Relaxed structures: I4/mcm Mo5Si3(110) on P21/c NdCuS2(001)

3 cells of Mo5Si3(110) on 2 of NdCuS2(001), with [1-13] along [110]; the film is strained by −2.3% and −4.6% in the plane and +3.0% along its normal. The learned potential PET-MAD placed the film on the substrate, for up to three pairs of terminations. DFT then relaxed up to 6 Å on each side of the interface, with the rest of the substrate held and the rest of the film rigid, and the same atoms of each slab alone.

The interface (28 Cu, 60 Mo, 28 Nd, 56 S and 36 Si atoms), relaxed in r2SCAN+rVV10:
208
Lattice="6.4957 7.1719 0 -6.4957 7.1719 0 0 0 51.2" pbc="T T F"
S -3.893 5.082 6.662
S 2.603 5.082 6.662
Nd -4.564 7.434 8.004
Nd 1.931 7.434 8.004
Cu 0.973 4.679 8.217
Cu 0.973 11.851 8.217
S -0.679 6.425 8.283
S 5.816 6.425 8.283
S 0.255 2.599 8.446
S 0.255 9.771 8.446
Nd -2.193 4.093 8.65
Nd -2.193 11.265 8.65
Cu -0.872 1.136 9.788
Cu -0.872 8.308 9.788
S -3.095 8.842 9.947
S 3.401 8.842 9.947
S -4.253 5.561 10.11
S 2.242 5.561 10.11
Cu -0.012 6.016 10.5
Cu -0.012 13.188 10.5
Nd 1.384 3.182 11.435
Nd 1.384 10.353 11.435
S -1.222 4.408 11.663
S -1.222 11.58 11.663
S -0.126 0.827 12.011
S -0.126 7.999 12.011
Nd -2.72 6.823 12.16
Nd 3.775 6.823 12.16
Cu -1.361 2.463 13.139
Cu -1.361 9.635 13.139
S -4.706 5.203 13.543
S 1.79 5.203 13.543
S -3.586 9.141 13.528
S 2.91 9.141 13.528
Cu -0.435 4.709 13.932
Cu -0.435 11.881 13.932
Nd -5.575 7.542 14.872
Nd 0.92 7.542 14.872
S -1.68 6.346 15.048
S 4.816 6.346 15.048
S -0.586 2.76 15.403
S -0.586 9.932 15.403
Nd -3.186 3.956 15.579
Nd 3.309 3.956 15.579
Cu -1.831 8.295 16.52
Cu 4.664 8.295 16.52
S 1.32 5.555 16.923
S -4.056 8.789 16.908
S 2.44 8.789 16.908
S 1.32 12.727 16.923
Cu -0.905 6.049 17.312
Cu -0.905 13.221 17.312
Nd 0.45 3.216 18.253
Nd 0.45 10.388 18.253
S -2.15 4.412 18.428
S -2.15 11.584 18.428
S -1.056 7.998 18.784
S 5.44 7.998 18.784
Nd -3.656 6.802 18.96
Nd 2.839 6.802 18.96
Cu -2.301 9.635 19.9
Cu 4.194 9.635 19.9
S 0.85 5.203 20.304
S -4.526 9.141 20.289
S 1.97 9.141 20.289
S 0.85 12.375 20.304
Cu -1.375 4.709 20.693
Cu -1.375 11.881 20.693
Nd -0.019 0.37 21.633
Nd -0.02 7.542 21.633
S -2.62 6.346 21.809
S 3.876 6.346 21.809
S -1.526 2.76 22.164
S -1.526 9.932 22.164
Nd 2.369 3.956 22.34
Nd 2.369 11.128 22.34
Cu -2.771 8.295 23.281
Cu 3.724 8.295 23.281
S 0.38 5.555 23.684
S -4.996 8.789 23.669
S 1.5 8.789 23.669
S 0.38 12.727 23.684
Cu -1.844 6.049 24.073
Cu 4.651 6.049 24.073
Nd -0.482 10.373 25.019
Nd -0.469 3.219 25.092
S -3.09 4.407 25.12
S 3.439 4.43 25.179
S -1.977 7.977 25.549
S 4.53 7.968 25.489
Nd -4.582 6.78 25.735
Nd 1.886 6.764 25.73
Cu -3.388 9.652 26.255
Cu 3.196 9.604 26.493
S 0.953 9.022 27.139
S -0.045 12.357 27.113
S 1.098 1.972 27.152
S -0.113 5.257 27.197
Cu -2.358 4.719 27.36
Cu -2.142 11.606 27.613
S 3.058 6.153 28.397
Nd 5.541 7.521 28.435
S -3.557 6.31 28.478
S -2.34 2.787 28.617
Nd -0.995 7.424 28.749
Cu 2.588 8.281 28.71
Nd 1.478 11.067 29.103
Nd 1.474 4.006 29.186
S -1.996 10.017 29.278
Cu -4.894 6.454 30.344
S 1.347 1.538 30.576
S 1.388 8.648 30.609
Si -1.799 2.765 31.43
Mo -0.567 9.88 31.517
Si -1.83 7.362 31.597
Mo 3.431 7.452 31.602
Mo -3.101 9.846 31.557
Si -1.839 12.291 31.551
Mo -3.066 5.069 31.671
Mo -0.445 5.097 31.715
Mo 5.921 7.449 31.655
Mo 0.529 12.256 32.396
Mo 0.466 2.702 32.511
Mo 2.328 5.072 32.5
Mo 0.488 7.49 32.545
Mo 2.417 9.875 32.464
Mo -4.098 7.563 32.618
Mo -1.797 8.677 33.898
Mo 4.671 8.695 33.922
Si 0.403 9.912 33.937
Mo -1.803 11.089 33.935
Si 2.483 2.755 33.975
Mo -1.823 3.879 33.955
Si -4.041 5.094 33.967
Si 0.391 5.087 34.036
Mo -1.818 6.303 33.965
Mo 4.689 6.264 33.967
Si 2.487 7.449 33.968
Si -6.116 7.453 33.997
Mo 2.381 9.87 35.337
Mo 0.486 12.258 35.339
Mo 0.486 2.7 35.357
Mo 2.393 5.095 35.352
Mo -4.114 7.482 35.374
Mo 0.493 7.487 35.36
Si -1.816 2.689 36.286
Si -1.807 7.501 36.279
Si -1.806 12.251 36.285
Mo -3.094 5.089 36.417
Mo -0.546 5.09 36.432
Mo 3.405 7.486 36.42
Mo 5.957 7.488 36.425
Mo -3.087 9.868 36.411
Mo -0.534 9.869 36.406
Si 1.434 3.896 37.448
Si -5.061 6.287 37.448
Si 1.434 6.287 37.444
Si -5.062 8.678 37.444
Si 1.434 8.678 37.448
Si 1.434 11.068 37.444
Mo -0.53 2.699 38.488
Mo 3.401 5.09 38.49
Mo -3.095 7.48 38.49
Mo -0.53 7.48 38.488
Mo 3.401 9.871 38.49
Mo -0.53 12.261 38.488
Si -1.813 5.09 38.616
Si 4.682 7.48 38.616
Si -1.813 9.871 38.616
Mo 2.383 2.697 39.513
Mo -4.113 5.088 39.513
Mo 0.487 5.091 39.513
Mo -6.008 7.481 39.513
Mo 2.383 7.479 39.513
Mo 0.487 9.872 39.513
Si 0.4 2.705 40.932
Mo -1.815 3.901 40.935
Si 2.469 5.083 40.932
Mo -1.81 6.277 40.936
Mo 4.681 6.291 40.935
Si -4.027 7.473 40.932
Si 0.4 7.486 40.932
Mo -1.815 8.682 40.935
Mo 4.686 8.667 40.936
Si 2.469 9.864 40.932
Mo -1.81 11.058 40.936
Si 0.4 12.268 40.932
Mo 2.403 2.696 42.369
Mo -4.093 5.087 42.369
Mo 0.464 5.091 42.366
Mo -6.031 7.481 42.366
Mo 2.403 7.477 42.369
Mo 0.464 9.872 42.366
Mo -0.523 2.696 43.329
Mo 3.384 5.083 43.334
Mo -3.112 7.474 43.334
Mo -0.523 7.478 43.329
Mo 3.384 9.865 43.334
Mo -0.523 12.259 43.329
Si -1.815 5.088 43.422
Si 4.68 7.478 43.422
Si -1.815 9.869 43.422
Si 1.428 3.894 44.468
Si -5.068 6.285 44.468
Si 1.434 6.284 44.471
Si -5.062 8.674 44.471
Si 1.427 8.675 44.468
Si 1.434 11.065 44.471

The strained slab of I4/mcm Mo5Si3(110) alone (60 Mo and 36 Si atoms), relaxed in r2SCAN+rVV10:
96
Lattice="6.4957 7.1719 0 -6.4957 7.1719 0 0 0 26.88" pbc="T T F"
Si -1.816 2.654 6.891
Si -1.816 7.435 6.891
Si -1.816 12.216 6.891
Mo -3.105 5.045 7.157
Mo -0.526 5.045 7.156
Mo 3.391 7.435 7.157
Mo 5.969 7.436 7.156
Mo -3.104 9.826 7.156
Mo -0.526 9.826 7.156
Mo 0.524 2.654 7.949
Mo 2.34 5.045 7.949
Mo -4.155 7.436 7.949
Mo 0.524 7.435 7.949
Mo 2.34 9.826 7.949
Mo 0.524 12.216 7.949
Mo -1.816 3.828 9.398
Mo 4.68 6.219 9.399
Mo -1.816 6.262 9.399
Mo -1.816 8.609 9.399
Mo 4.68 8.652 9.399
Mo -1.816 11.043 9.399
Si -4.018 5.045 9.455
Si 0.387 5.045 9.455
Si -6.109 7.436 9.455
Si 2.478 7.435 9.455
Si -4.018 9.826 9.455
Si 0.386 9.827 9.455
Mo 0.475 2.655 10.796
Mo 2.389 5.045 10.796
Mo -4.106 7.435 10.796
Mo 0.475 7.436 10.796
Mo 2.389 9.826 10.796
Mo 0.475 12.217 10.796
Si -1.816 2.654 11.746
Si -1.816 7.435 11.746
Si -1.816 12.217 11.746
Mo -3.098 5.045 11.879
Mo -0.533 5.045 11.88
Mo 3.398 7.436 11.879
Mo 5.963 7.435 11.88
Mo -3.098 9.826 11.879
Mo -0.533 9.826 11.88
Si 1.432 3.85 12.907
Si -5.063 6.241 12.907
Si 1.432 6.241 12.902
Si -5.064 8.632 12.902
Si 1.432 8.632 12.907
Si 1.432 11.023 12.902
Mo -0.532 2.653 13.946
Mo 3.399 5.044 13.949
Mo -3.097 7.434 13.949
Mo -0.532 7.434 13.946
Mo 3.399 9.825 13.949
Mo -0.532 12.216 13.946
Si -1.815 5.044 14.074
Si 4.68 7.435 14.074
Si -1.815 9.825 14.074
Mo 2.381 2.652 14.972
Mo -4.115 5.042 14.972
Mo 0.485 5.045 14.972
Mo -6.011 7.436 14.972
Mo 2.381 7.433 14.972
Mo 0.485 9.826 14.972
Si 0.398 2.659 16.39
Mo -1.817 3.855 16.393
Si 2.467 5.037 16.39
Mo -1.812 6.231 16.394
Mo 4.679 6.246 16.393
Si -4.029 7.428 16.39
Si 0.398 7.441 16.39
Mo -1.817 8.636 16.393
Mo 4.684 8.621 16.394
Si 2.467 9.818 16.39
Mo -1.812 11.012 16.394
Si 0.398 12.222 16.39
Mo 2.401 2.65 17.827
Mo -4.095 5.041 17.827
Mo 0.462 5.045 17.824
Mo -6.033 7.436 17.824
Mo 2.401 7.432 17.827
Mo 0.462 9.826 17.824
Mo -0.525 2.651 18.787
Mo 3.382 5.038 18.792
Mo -3.114 7.428 18.792
Mo -0.525 7.432 18.787
Mo 3.382 9.819 18.792
Mo -0.525 12.213 18.787
Si -1.817 5.042 18.88
Si 4.678 7.432 18.88
Si -1.817 9.823 18.88
Si 1.425 3.848 19.926
Si -5.07 6.239 19.926
Si 1.432 6.238 19.929
Si -5.064 8.629 19.929
Si 1.426 8.63 19.926
Si 1.432 11.019 19.929

The interface (28 Cu, 60 Mo, 28 Nd, 56 S and 36 Si atoms), relaxed in r2SCAN+rVV10:
208
Lattice="6.4957 7.1719 0 -6.4957 7.1719 0 0 0 51.84" pbc="T T F"
S -3.893 5.082 6.687
S 2.603 5.082 6.687
Nd -4.564 7.434 8.029
Nd 1.931 7.434 8.029
Cu 0.973 4.679 8.242
Cu 0.973 11.851 8.242
S -0.679 6.425 8.308
S 5.816 6.425 8.308
S 0.255 2.599 8.47
S 0.255 9.771 8.47
Nd -2.193 4.093 8.675
Nd -2.193 11.265 8.675
Cu -0.872 1.136 9.813
Cu -0.872 8.308 9.813
S -3.095 8.842 9.972
S 3.401 8.842 9.972
S -4.253 5.561 10.134
S 2.242 5.561 10.134
Cu -0.012 6.016 10.525
Cu -0.012 13.188 10.525
Nd 1.384 3.182 11.459
Nd 1.384 10.353 11.459
S -1.222 4.408 11.688
S -1.222 11.58 11.688
S -0.126 0.827 12.035
S -0.126 7.999 12.035
Nd -2.72 6.823 12.185
Nd 3.775 6.823 12.185
Cu -1.361 2.463 13.164
Cu -1.361 9.635 13.164
S -4.706 5.203 13.567
S 1.79 5.203 13.567
S -3.586 9.141 13.553
S 2.91 9.141 13.553
Cu -0.435 4.709 13.956
Cu -0.435 11.881 13.956
Nd -5.575 7.542 14.897
Nd 0.92 7.542 14.897
S -1.68 6.346 15.073
S 4.816 6.346 15.073
S -0.586 2.76 15.428
S -0.586 9.932 15.428
Nd -3.186 3.956 15.604
Nd 3.309 3.956 15.604
Cu -1.831 8.295 16.544
Cu 4.664 8.295 16.544
S 1.32 5.555 16.948
S -4.056 8.789 16.933
S 2.44 8.789 16.933
S 1.32 12.727 16.948
Cu -0.905 6.049 17.337
Cu -0.905 13.221 17.337
Nd 0.45 3.216 18.277
Nd 0.45 10.388 18.277
S -2.15 4.412 18.453
S -2.15 11.584 18.453
S -1.056 7.998 18.808
S 5.44 7.998 18.808
Nd -3.656 6.802 18.984
Nd 2.839 6.802 18.984
Cu -2.301 9.635 19.925
Cu 4.194 9.635 19.925
S 0.85 5.203 20.328
S -4.526 9.141 20.314
S 1.97 9.141 20.314
S 0.85 12.375 20.328
Cu -1.375 4.709 20.717
Cu -1.375 11.881 20.717
Nd -0.019 0.37 21.658
Nd -0.02 7.542 21.658
S -2.62 6.346 21.834
S 3.876 6.346 21.834
S -1.526 2.76 22.189
S -1.526 9.932 22.189
Nd 2.369 3.956 22.365
Nd 2.369 11.128 22.365
Cu -2.771 8.295 23.305
Cu 3.724 8.295 23.305
S 0.38 5.555 23.709
S -4.996 8.789 23.694
S 1.5 8.789 23.694
S 0.38 12.727 23.709
Cu -1.844 6.049 24.098
Cu 4.651 6.049 24.098
Nd -0.48 10.404 25.047
Nd -0.422 3.249 25.113
S 3.402 4.402 25.127
S -3.056 4.396 25.184
S -1.945 7.971 25.519
S 4.505 8.035 25.554
Nd -4.551 6.807 25.744
Nd 1.878 6.773 25.768
Cu 3.194 9.64 26.619
Cu -3.125 9.585 26.717
S 1.145 1.967 27.137
S 1 9.106 27.067
S -0.081 12.512 27.108
Cu 4.2 4.804 27.293
S -0.028 5.141 27.336
Cu -2.299 4.688 27.419
Nd 5.408 7.663 28.293
Nd -1.15 7.517 28.361
S -3.601 6.209 28.51
S 2.991 6.299 28.465
S -2.06 10.126 28.711
S 3.852 10.02 28.922
Nd 1.169 11.059 29.111
Nd 1.843 3.838 29.237
S 0.698 8.319 30.331
S 0.359 1.678 30.403
Cu -2.914 6.259 30.752
Cu 3.719 8.589 30.885
Si 3.835 6.204 30.971
Si -2.767 3.834 31.079
Si -2.767 8.653 31.103
Si 0.501 4.985 32.083
Si -5.98 7.251 32.089
Mo -0.824 7.431 32.12
Si 0.458 9.856 32.114
Mo 1.828 2.587 32.206
Mo 1.847 7.331 32.235
Mo -0.825 12.172 32.204
Mo -0.842 2.635 32.281
Mo 1.754 12.116 32.255
Mo 2.828 4.985 33.054
Mo -1.8 5.068 33.076
Mo 4.706 7.442 33.138
Mo 2.785 9.752 33.146
Mo -3.731 7.367 33.152
Mo -1.81 9.791 33.152
Mo 0.477 1.394 34.521
Mo 0.492 3.825 34.538
Mo 0.499 6.181 34.516
Mo 0.501 8.6 34.526
Si -1.729 2.665 34.624
Si -3.772 5.006 34.578
Si -1.713 7.377 34.554
Si 2.713 7.355 34.604
Si -3.801 9.809 34.595
Mo 0.501 10.959 34.601
Si -1.724 12.169 34.572
Mo 0.482 13.379 34.587
Mo -1.801 5.003 35.986
Mo 2.795 5.012 35.977
Mo -3.707 7.397 35.968
Mo 4.702 7.384 35.97
Mo -1.799 9.774 35.964
Mo 2.773 9.789 35.977
Si 0.497 5.01 36.885
Si -5.998 7.405 36.909
Si 0.486 9.769 36.916
Mo -0.792 2.609 37.027
Mo 1.776 2.615 37.026
Mo -0.792 7.39 37.027
Mo 1.776 7.397 37.026
Mo -0.792 12.171 37.027
Mo 1.776 12.178 37.026
Si -2.755 3.809 38.07
Si -2.756 6.2 38.066
Si 3.74 6.2 38.07
Si -2.755 8.591 38.07
Si 3.74 8.591 38.066
Si -2.756 10.982 38.066
Mo -0.789 5.003 39.112
Mo 1.776 5.003 39.11
Mo -4.72 7.393 39.11
Mo 5.707 7.394 39.112
Mo -0.789 9.784 39.112
Mo 1.776 9.784 39.11
Si 0.493 2.612 39.238
Si 0.493 7.394 39.238
Si 0.493 12.175 39.238
Mo -1.809 2.613 40.139
Mo -3.701 5.003 40.139
Mo -1.809 7.394 40.139
Mo 2.795 7.394 40.139
Mo -3.701 9.784 40.139
Mo -1.809 12.175 40.139
Si -1.714 5.034 41.54
Si 2.7 4.971 41.541
Si -3.796 7.362 41.541
Si 4.781 7.424 41.54
Si -1.714 9.815 41.54
Si 2.7 9.752 41.541
Mo 0.492 1.429 41.563
Mo 0.494 3.794 41.562
Mo 0.492 6.21 41.563
Mo 0.494 8.575 41.562
Mo 0.492 10.992 41.563
Mo 0.494 13.356 41.562
Mo -1.799 2.68 42.974
Mo -3.713 4.938 42.971
Mo 2.783 7.329 42.971
Mo -1.799 7.461 42.974
Mo -3.713 9.719 42.971
Mo -1.799 12.243 42.974
Mo -0.833 5.013 43.919
Mo 1.805 4.986 43.917
Mo -4.69 7.377 43.917
Mo 5.663 7.403 43.919
Mo -0.833 9.794 43.919
Mo 1.805 9.767 43.917
Si 0.49 2.61 44.026
Si 0.49 7.391 44.026
Si 0.49 12.172 44.026
Si -2.758 6.201 44.975
Si 3.737 8.591 44.975
Si -2.758 10.982 44.975

The strained slab of I4/mcm Mo5Si3(110) alone (60 Mo and 36 Si atoms), relaxed in r2SCAN+rVV10:
96
Lattice="6.4957 7.1719 0 -6.4957 7.1719 0 0 0 26.88" pbc="T T F"
Si -2.724 3.803 6.506
Si 3.771 6.194 6.506
Si -2.724 8.584 6.506
Si 0.523 4.998 7.415
Si -5.973 7.389 7.415
Si 0.523 9.78 7.415
Mo -0.816 2.623 7.603
Mo 1.862 2.594 7.603
Mo -0.816 7.404 7.603
Mo 1.862 7.375 7.603
Mo -0.816 12.185 7.603
Mo 1.862 12.156 7.603
Mo 2.846 4.915 8.498
Mo -1.8 5.083 8.499
Mo -3.65 7.305 8.498
Mo 4.696 7.474 8.499
Mo 2.846 9.696 8.498
Mo -1.8 9.864 8.499
Mo 0.522 1.389 9.907
Mo 0.523 3.827 9.908
Mo 0.522 6.17 9.907
Mo 0.523 8.609 9.908
Mo 0.522 10.951 9.907
Mo 0.523 13.39 9.908
Si -1.675 2.645 9.965
Si -3.775 4.962 9.965
Si -1.675 7.427 9.965
Si 2.721 7.352 9.965
Si -3.775 9.743 9.965
Si -1.676 12.208 9.965
Mo -1.775 5 11.331
Mo 2.82 4.998 11.33
Mo -3.676 7.388 11.33
Mo 4.721 7.391 11.331
Mo -1.775 9.782 11.331
Mo 2.82 9.779 11.33
Si 0.522 4.999 12.263
Si -5.973 7.389 12.263
Si 0.522 9.78 12.263
Mo -0.761 2.604 12.395
Mo 1.806 2.611 12.394
Mo -0.761 7.386 12.395
Mo 1.806 7.392 12.394
Mo -0.761 12.167 12.395
Mo 1.806 12.174 12.394
Si -2.725 3.805 13.438
Si -2.725 6.196 13.434
Si 3.771 6.196 13.438
Si -2.725 8.586 13.438
Si 3.771 8.587 13.434
Si -2.725 10.977 13.434
Mo -0.759 4.999 14.48
Mo 1.807 4.998 14.478
Mo -4.689 7.389 14.478
Mo 5.737 7.389 14.48
Mo -0.759 9.78 14.48
Mo 1.807 9.78 14.478
Si 0.523 2.608 14.606
Si 0.523 7.389 14.606
Si 0.523 12.171 14.606
Mo -1.778 2.609 15.507
Mo -3.671 4.998 15.507
Mo -1.778 7.39 15.507
Mo 2.825 7.389 15.507
Mo -3.671 9.78 15.507
Mo -1.778 12.171 15.507
Mo 0.522 1.425 16.931
Mo 0.524 3.789 16.931
Si -1.684 5.029 16.908
Si 2.73 4.967 16.91
Mo 0.522 6.206 16.931
Si -3.766 7.357 16.91
Si 4.812 7.42 16.908
Mo 0.524 8.571 16.931
Si 2.73 9.748 16.91
Si -1.684 9.811 16.908
Mo 0.522 10.987 16.931
Mo 0.524 13.352 16.931
Mo -1.769 2.676 18.343
Mo -3.683 4.934 18.34
Mo 2.813 7.324 18.34
Mo -1.769 7.457 18.343
Mo -3.683 9.715 18.34
Mo -1.769 12.238 18.343
Mo -0.803 5.008 19.288
Mo 1.836 4.982 19.285
Mo -4.66 7.372 19.285
Mo 5.693 7.399 19.288
Mo -0.803 9.79 19.288
Mo 1.836 9.763 19.285
Si 0.521 2.605 19.395
Si 0.521 7.387 19.395
Si 0.521 12.168 19.395
Si -2.728 6.197 20.343
Si 3.768 8.587 20.343
Si -2.728 10.978 20.343

The interface (28 Cu, 60 Mo, 28 Nd, 56 S and 36 Si atoms), relaxed in r2SCAN+rVV10:
208
Lattice="6.4957 7.1719 0 -6.4957 7.1719 0 0 0 51.2" pbc="T T F"
S -3.893 5.082 6.713
S 2.603 5.082 6.713
Nd -4.564 7.434 8.055
Nd 1.931 7.434 8.055
Cu 0.973 4.679 8.268
S -0.679 6.425 8.334
S 5.816 6.425 8.334
Cu 0.973 11.851 8.268
S 0.255 2.599 8.496
S 0.255 9.771 8.496
Nd -2.193 4.093 8.701
Nd -2.193 11.265 8.701
Cu -0.872 1.136 9.838
Cu -0.872 8.308 9.838
S -3.095 8.842 9.998
S 3.401 8.842 9.998
S -4.253 5.561 10.16
S 2.242 5.561 10.16
Cu -0.012 6.016 10.551
Cu -0.012 13.188 10.551
Nd 1.384 3.182 11.485
Nd 1.384 10.353 11.485
S -1.222 4.408 11.714
S -1.222 11.58 11.714
S -0.126 0.827 12.061
S -0.126 7.999 12.061
Nd -2.72 6.823 12.211
Nd 3.775 6.823 12.211
Cu -1.361 2.463 13.189
Cu -1.361 9.635 13.189
S -4.706 5.203 13.593
S 1.79 5.203 13.593
S -3.586 9.141 13.578
S 2.91 9.141 13.578
Cu -0.435 4.709 13.982
Cu -0.435 11.881 13.982
Nd -5.575 7.542 14.922
Nd 0.92 7.542 14.922
S -1.68 6.346 15.098
S 4.816 6.346 15.098
S -0.586 2.76 15.454
S -0.586 9.932 15.454
Nd -3.186 3.956 15.63
Nd 3.309 3.956 15.63
Cu -1.831 8.295 16.57
Cu 4.664 8.295 16.57
S 1.32 5.555 16.974
S -4.056 8.789 16.959
S 2.44 8.789 16.959
S 1.32 12.727 16.974
Cu -0.905 6.049 17.363
Cu -0.905 13.221 17.363
Nd 0.45 3.216 18.303
Nd 0.45 10.388 18.303
S -2.15 4.412 18.479
S -2.15 11.584 18.479
S -1.056 7.998 18.834
S 5.44 7.998 18.834
Nd -3.656 6.802 19.01
Nd 2.839 6.802 19.01
Cu -2.301 9.635 19.951
Cu 4.194 9.635 19.951
S -4.526 9.141 20.339
S 1.97 9.141 20.339
S 0.85 5.203 20.354
S 0.85 12.375 20.354
Cu -1.375 4.709 20.743
Cu -1.375 11.881 20.743
Nd -0.019 0.37 21.683
Nd -0.02 7.542 21.683
S -2.62 6.346 21.859
S 3.876 6.346 21.859
S -1.526 2.76 22.215
S -1.526 9.932 22.215
Nd 2.369 3.956 22.391
Nd 2.369 11.128 22.391
Cu -2.771 8.295 23.331
Cu 3.724 8.295 23.331
S 0.38 5.555 23.735
S -4.996 8.789 23.72
S 1.5 8.789 23.72
S 0.38 12.727 23.735
Cu -1.844 6.049 24.124
Cu 4.651 6.049 24.124
Nd -0.442 3.225 25.126
S -3.061 4.402 25.174
S 3.439 4.41 25.25
Nd -0.439 10.423 25.157
S -1.966 8.038 25.584
S 4.558 7.972 25.616
Nd -4.668 6.82 25.726
Nd 1.928 6.809 25.773
Cu 3.287 9.61 26.638
Cu -3.309 9.604 26.686
S 0.997 1.889 27.244
S 1.122 9.189 27.192
S 0.038 5.234 27.258
Cu -2.125 4.594 27.377
S -0.041 12.361 27.394
Cu 4.207 4.662 27.551
S -3.42 6.242 28.1
Nd -0.976 7.632 28.414
S 2.834 6.232 28.501
Nd 5.36 7.448 28.637
S -2.146 2.896 28.89
S -2.444 10.005 28.927
Nd 1.435 3.797 29.28
Nd 1.762 11.11 29.356
Cu -3.505 6.902 30.11
S 0.981 8.648 30.454
S -5.487 7.872 30.602
Cu 2.438 6.745 30.732
Si -2.153 3.244 31.332
Si -2.204 10.445 31.337
Si 4.461 5.6 31.401
Si -2.152 5.61 31.467
Si -2.114 8.018 31.522
Si 4.34 8.037 31.484
Si 1.068 2.141 32.529
Mo -0.253 9.294 32.5
Mo 2.356 9.276 32.482
Si 1.049 11.661 32.541
Mo -0.222 4.409 32.56
Mo 2.351 4.45 32.561
Mo -4.131 6.827 32.601
Mo -0.226 14.028 32.578
Si 1.017 6.752 32.651
Mo 3.362 6.84 33.522
Mo -3.146 9.26 33.543
Mo -1.23 2.081 33.56
Mo -3.145 4.442 33.578
Mo -1.243 6.828 33.569
Mo -1.238 11.627 33.594
Mo 1.053 10.439 34.944
Mo 1.057 3.252 34.987
Si -1.145 4.469 34.984
Si 3.254 4.467 34.987
Mo 1.055 5.661 35.001
Si 5.342 6.841 34.98
Si -3.246 6.861 34.997
Mo 1.05 8.037 34.967
Mo -5.45 8.06 34.977
Si -1.151 9.226 34.974
Si 3.247 9.222 34.964
Mo 1.054 12.811 34.966
Mo -1.258 2.066 36.377
Mo -3.142 4.45 36.398
Mo -1.26 6.848 36.398
Mo 3.356 6.849 36.384
Mo -3.143 9.24 36.385
Mo -1.256 11.621 36.406
Si 1.048 2.066 37.314
Si 1.048 6.847 37.314
Si 1.048 11.629 37.314
Mo -0.237 4.452 37.441
Mo 2.33 4.459 37.44
Mo -4.165 6.85 37.44
Mo -0.237 9.234 37.441
Mo 2.33 9.24 37.44
Mo -0.237 14.015 37.441
Si -2.201 3.263 38.481
Si -2.201 5.653 38.485
Si 4.295 5.653 38.481
Si -2.201 8.044 38.481
Si 4.295 8.044 38.485
Si -2.201 10.434 38.485
Mo -0.236 2.065 39.517
Mo -0.236 6.846 39.517
Mo 2.33 6.848 39.516
Mo -4.166 9.239 39.516
Mo -0.236 11.628 39.517
Mo 2.33 11.63 39.516
Si 1.047 4.458 39.619
Si -5.449 6.848 39.619
Si 1.047 9.239 39.619
Mo -1.252 4.454 40.56
Mo 3.345 4.459 40.56
Mo -3.151 6.849 40.56
Mo 5.243 6.845 40.56
Mo -1.252 9.236 40.56
Mo 3.345 9.24 40.56
Si -1.161 2.058 41.93
Si -3.241 4.466 41.932
Si -1.161 6.839 41.93
Si 3.254 6.856 41.932
Si -3.241 9.247 41.932
Si -1.161 11.62 41.93
Mo 1.045 3.279 41.967
Mo 1.05 5.634 41.969
Mo -5.445 8.024 41.969
Mo 1.045 8.061 41.967
Mo 1.05 10.415 41.969
Mo 1.045 12.842 41.967
Mo -1.261 4.452 43.391
Mo 3.351 4.459 43.391
Mo -3.145 6.85 43.391
Mo 5.235 6.843 43.391
Mo -1.261 9.233 43.391
Mo 3.351 9.24 43.391
Mo -0.215 2.063 44.226
Mo -0.215 6.844 44.226
Mo 2.302 6.843 44.227
Mo -4.194 9.234 44.227
Mo -0.215 11.625 44.226
Mo 2.302 11.625 44.227
Si 1.043 4.451 44.435
Si -5.452 6.841 44.435
Si 1.043 9.232 44.435

The strained slab of I4/mcm Mo5Si3(110) alone (60 Mo and 36 Si atoms), relaxed in r2SCAN+rVV10:
96
Lattice="6.4957 7.1719 0 -6.4957 7.1719 0 0 0 26.88" pbc="T T F"
Si -2.201 3.268 7.007
Si -2.2 5.658 7.006
Si 4.295 5.659 7.007
Si -2.201 8.049 7.006
Si 4.295 8.049 7.006
Si -2.201 10.439 7.006
Si 1.047 2.072 7.969
Si 1.047 6.853 7.969
Si 1.047 11.635 7.969
Mo -0.249 4.463 8.082
Mo 2.344 4.463 8.081
Mo -4.152 6.853 8.081
Mo -0.249 9.244 8.082
Mo 2.344 9.244 8.081
Mo -0.249 14.025 8.082
Mo -1.232 2.072 9.095
Mo -3.17 4.463 9.096
Mo -1.232 6.853 9.095
Mo 3.326 6.854 9.096
Mo -3.17 9.245 9.095
Mo -1.232 11.635 9.095
Mo 1.047 3.244 10.458
Si -1.145 4.462 10.481
Si 3.238 4.464 10.48
Mo 1.047 5.682 10.459
Si -3.257 6.854 10.48
Si 5.351 6.853 10.481
Mo 1.047 8.025 10.458
Mo -5.449 8.072 10.459
Si -1.145 9.243 10.481
Si 3.238 9.245 10.48
Mo 1.046 10.463 10.459
Mo 1.047 12.807 10.458
Mo -1.265 2.071 11.887
Mo -3.137 4.465 11.887
Mo -1.265 6.852 11.887
Mo 3.358 6.855 11.887
Mo -3.137 9.246 11.887
Mo -1.265 11.633 11.887
Si 1.047 2.073 12.808
Si 1.047 6.854 12.808
Si 1.047 11.635 12.808
Mo -0.237 4.459 12.935
Mo 2.33 4.466 12.934
Mo -4.166 6.856 12.934
Mo -0.237 9.241 12.935
Mo 2.33 9.247 12.934
Mo -0.237 14.022 12.935
Si -2.201 3.269 13.975
Si -2.201 5.66 13.979
Si 4.294 5.66 13.975
Si -2.201 8.051 13.975
Si 4.295 8.051 13.979
Si -2.201 10.441 13.979
Mo -0.237 2.072 15.011
Mo -0.237 6.853 15.011
Mo 2.33 6.855 15.01
Mo -4.166 9.246 15.01
Mo -0.237 11.634 15.011
Mo 2.329 11.636 15.01
Si 1.046 4.464 15.113
Si -5.449 6.855 15.113
Si 1.046 9.246 15.113
Mo -1.253 4.461 16.053
Mo 3.345 4.466 16.053
Mo -3.151 6.856 16.053
Mo 5.243 6.852 16.053
Mo -1.253 9.242 16.053
Mo 3.345 9.247 16.053
Si -1.161 2.064 17.424
Si -3.242 4.473 17.425
Si -1.161 6.846 17.424
Si 3.254 6.863 17.425
Si -3.242 9.254 17.425
Si -1.161 11.627 17.424
Mo 1.045 3.286 17.461
Mo 1.05 5.64 17.463
Mo -5.446 8.031 17.463
Mo 1.045 8.068 17.461
Mo 1.05 10.422 17.463
Mo 1.045 12.849 17.461
Mo -1.261 4.459 18.885
Mo 3.351 4.466 18.885
Mo 5.235 6.849 18.885
Mo -3.145 6.856 18.885
Mo -1.261 9.24 18.885
Mo 3.351 9.247 18.885
Mo -0.215 2.069 19.72
Mo -0.216 6.851 19.72
Mo 2.302 6.85 19.72
Mo -4.194 9.241 19.72
Mo -0.215 11.632 19.72
Mo 2.302 11.632 19.72
Si 1.043 4.457 19.929
Si -5.453 6.848 19.929
Si 1.043 9.239 19.929
